Relaxed structures from a DFT study of gaseous SF3; name: sulfur trifluoride

They can include metastable forms and fragments. An ion may have rearranged or come apart. Learned potentials proposed many of the starting structures.

The neutral form of SF3 (3 F and 1 S atoms, doublet), relaxed in ωB97X-D3(BJ):
4
pbc="F F F"
S 0.029 -0.019 0.438
F 1.421 -0.884 0.187
F -0.336 -0.28 -1.068
F -1.114 1.182 0.443

The cation of SF3 (3 F and 1 S atoms, charge +1, singlet), relaxed in ωB97X-D3(BJ):
4
pbc="F F F"
S -0.251 -0.349 0.313
F 1.254 -0.318 0.35
F -0.465 -0.449 -1.174
F -0.537 1.116 0.511

The anion of SF3 (3 F and 1 S atoms, charge -1, singlet), relaxed in ωB97X-D3(BJ):
4
pbc="F F F"
S 0.086 0.062 0.446
F 1.415 -1.149 0.256
F -0.223 -0.159 -1.149
F -1.279 1.246 0.447
